Relaxed surfaces of AlZnPt6 (P4/mmm)

Miller indices refer to the conventional cell with roughly a = 3.9 Å, c = 7.8 Å. A slab's termination, or an adsorbate's site, needn't be the most stable one. Unless it was free, the lattice is the bulk crystal's, which may come from another functional.

A (112) slab (5 Al, 30 Pt and 5 Zn atoms), relaxed in r2SCAN:
40
Lattice="5.5081 0 0 0 9.5266 0 0 0 23.2334" pbc="T T F"
Zn 0 3.17 7.106
Pt 0 7.927 7.141
Pt 1.396 0.78 7.176
Pt 4.112 0.78 7.176
Pt 2.754 3.164 7.195
Pt 1.367 5.587 7.17
Pt 4.141 5.587 7.17
Al 2.754 7.947 7.232
Al 0 6.345 9.313
Pt 0 1.59 9.402
Zn 2.754 1.579 9.372
Pt 1.372 3.979 9.41
Pt 4.136 3.979 9.41
Pt 2.754 6.336 9.405
Pt 1.372 8.704 9.395
Pt 4.136 8.704 9.395
Pt 1.374 2.385 11.63
Pt 4.134 2.385 11.63
Pt 0 4.75 11.617
Al 2.754 4.75 11.617
Pt 1.374 7.114 11.603
Pt 4.134 7.114 11.603
Zn 0 9.513 11.617
Pt 2.754 9.513 11.617
Pt 1.372 0.795 13.838
Pt 4.136 0.795 13.838
Pt 2.754 3.163 13.828
Pt 1.372 5.52 13.824
Pt 4.136 5.52 13.824
Pt 0 7.909 13.831
Al 0 3.154 13.921
Zn 2.754 7.921 13.862
Al 2.754 1.553 16.001
Pt 2.754 6.335 16.038
Pt 0 1.573 16.093
Pt 1.367 3.912 16.064
Pt 4.141 3.912 16.064
Zn 0 6.329 16.127
Pt 1.396 8.719 16.058
Pt 4.112 8.719 16.058

A (113) slab (12 Al, 72 Pt and 12 Zn atoms), relaxed in r2SCAN:
96
Lattice="5.5081 0 0 0 22.6876 0 0 0 25.5427" pbc="T T F"
Pt 0 0.767 7.318
Zn 2.754 0.833 7.283
Pt 1.384 3.118 7.698
Pt 4.124 3.118 7.698
Pt 1.375 14.566 7.791
Pt 4.133 14.566 7.791
Pt 0 16.826 8.005
Pt 2.754 5.363 8.126
Al 2.754 16.774 8.146
Al 0 5.368 8.217
Pt 1.415 19.044 8.544
Pt 4.093 19.044 8.544
Pt 1.355 7.654 8.593
Pt 4.153 7.654 8.593
Zn 0 21.289 8.737
Zn 2.754 9.966 8.94
Pt 2.754 21.402 8.861
Pt 0 9.958 9.058
Pt 1.395 12.275 9.408
Pt 4.113 12.275 9.408
Pt 1.383 1.027 9.589
Pt 4.125 1.027 9.589
Pt 0 3.349 10.035
Al 2.754 3.345 9.965
Al 0 14.608 9.957
Pt 2.754 14.565 10.043
Pt 1.371 16.95 10.389
Pt 4.138 16.95 10.389
Pt 1.383 5.656 10.492
Pt 4.125 5.656 10.492
Zn 2.754 19.356 10.834
Zn 0 7.996 10.906
Pt 2.754 8.018 10.932
Pt 0 19.329 10.872
Pt 1.38 21.654 11.319
Pt 4.128 21.654 11.319
Pt 1.384 10.363 11.391
Pt 4.124 10.363 11.391
Al 2.754 12.613 11.795
Pt 0 12.666 11.799
Al 0 1.322 11.872
Pt 2.754 1.287 11.909
Pt 1.381 3.63 12.335
Pt 4.127 3.63 12.335
Pt 1.376 14.972 12.292
Pt 4.133 14.972 12.292
Zn 0 17.325 12.728
Pt 2.754 17.333 12.711
Pt 0 5.977 12.832
Zn 2.754 5.986 12.815
Pt 1.373 19.68 13.208
Pt 4.135 19.68 13.208
Pt 1.378 8.338 13.251
Pt 4.13 8.338 13.251
Pt 0 22.023 13.634
Pt 2.754 10.644 13.744
Al 0 10.697 13.748
Al 2.754 21.989 13.671
Pt 1.374 1.656 14.224
Pt 4.134 1.656 14.224
Pt 1.37 12.947 14.151
Pt 4.138 12.947 14.151
Pt 0 15.292 14.611
Zn 2.754 15.314 14.636
Zn 0 3.954 14.708
Pt 2.754 3.981 14.67
Pt 1.371 17.654 15.051
Pt 4.137 17.654 15.051
Pt 1.384 6.36 15.154
Pt 4.125 6.36 15.154
Pt 0 8.745 15.5
Pt 2.754 19.961 15.508
Al 2.754 8.702 15.585
Al 0 19.965 15.578
Pt 1.371 22.284 15.954
Pt 4.137 22.284 15.954
Pt 1.359 11.035 16.135
Pt 4.15 11.035 16.135
Pt 2.754 13.352 16.485
Zn 0 13.344 16.603
Pt 0 1.908 16.681
Zn 2.754 2.021 16.805
Pt 1.399 15.656 16.95
Pt 4.109 15.656 16.95
Pt 1.339 4.266 16.999
Pt 4.169 4.266 16.999
Al 2.754 17.942 17.326
Al 0 6.536 17.397
Pt 0 17.947 17.417
Pt 2.754 6.484 17.538
Pt 1.379 8.744 17.752
Pt 4.129 8.744 17.752
Pt 1.37 20.192 17.845
Pt 4.138 20.192 17.845
Pt 2.754 22.543 18.225
Zn 0 22.477 18.26

A (111) slab (8 Al, 48 Pt and 8 Zn atoms), relaxed in r2SCAN:
64
Lattice="5.5081 0 0 0 16.4927 0 0 0 24.6037" pbc="T T F"
Zn 2.754 2.62 7.234
Pt 0 2.648 7.262
Pt 1.356 0.418 7.873
Pt 4.153 0.418 7.873
Pt 1.423 8.55 7.877
Pt 4.085 8.55 7.877
Pt 0 6.338 8.402
Pt 2.754 14.691 8.426
Al 2.754 6.386 8.519
Al 0 14.722 8.529
Pt 1.405 4.16 8.972
Pt 4.103 4.16 8.972
Pt 1.371 12.518 9.064
Pt 4.137 12.518 9.064
Zn 2.754 10.256 9.427
Pt 0 10.147 9.599
Pt 2.754 1.844 9.785
Zn 0 1.86 9.775
Pt 1.37 7.802 10.4
Pt 4.138 7.802 10.4
Pt 1.38 15.988 10.438
Pt 4.128 15.988 10.438
Al 0 5.483 10.918
Pt 2.754 5.494 10.977
Al 2.754 13.741 10.975
Pt 0 13.71 11.141
Pt 1.383 11.401 11.585
Pt 4.125 11.401 11.585
Pt 1.388 3.257 11.684
Pt 4.12 3.257 11.684
Pt 0 0.923 12.307
Zn 2.754 0.901 12.336
Pt 2.754 9.131 12.297
Zn 0 9.153 12.268
Pt 1.366 6.797 12.92
Pt 4.142 6.797 12.92
Pt 1.371 15.146 13.019
Pt 4.137 15.146 13.019
Pt 2.754 12.836 13.463
Pt 0 4.56 13.627
Al 0 12.806 13.629
Al 2.754 4.571 13.686
Pt 1.384 2.252 14.204
Pt 4.124 2.252 14.204
Pt 1.374 10.559 14.166
Pt 4.134 10.559 14.166
Pt 0 8.211 14.819
Zn 2.754 8.194 14.829
Pt 2.754 16.4 15.004
Zn 0 16.291 15.176
Pt 1.383 14.029 15.54
Pt 4.125 14.029 15.54
Pt 1.349 5.894 15.632
Pt 4.159 5.894 15.632
Al 0 3.668 16.085
Al 2.754 11.825 16.074
Pt 2.754 3.716 16.202
Pt 0 11.855 16.178
Pt 1.331 1.504 16.726
Pt 4.177 1.504 16.726
Pt 1.398 9.636 16.73
Pt 4.11 9.636 16.73
Pt 2.754 7.406 17.341
Zn 0 7.434 17.369

A (001) slab (2 Al, 12 Pt and 2 Zn atoms), relaxed in r2SCAN with the first 8 atoms held:
16
Lattice="3.8948 0 0 0 3.8948 0 0 0 27.8008" pbc="T T F"
Al 0 0 10.996
Pt 1.947 1.947 10.996
Pt 1.947 0 12.918
Pt 0 1.947 12.918
Zn 0 0 14.883
Pt 1.947 1.947 14.883
Pt 1.947 0 16.848
Pt 0 1.947 16.848
Zn 0 0 7.11
Pt 1.947 1.947 7.164
Pt 1.947 0 9.087
Pt 0 1.947 9.087
Al 0 0 18.795
Pt 1.947 1.947 18.752
Pt 1.947 0 20.606
Pt 0 1.947 20.606
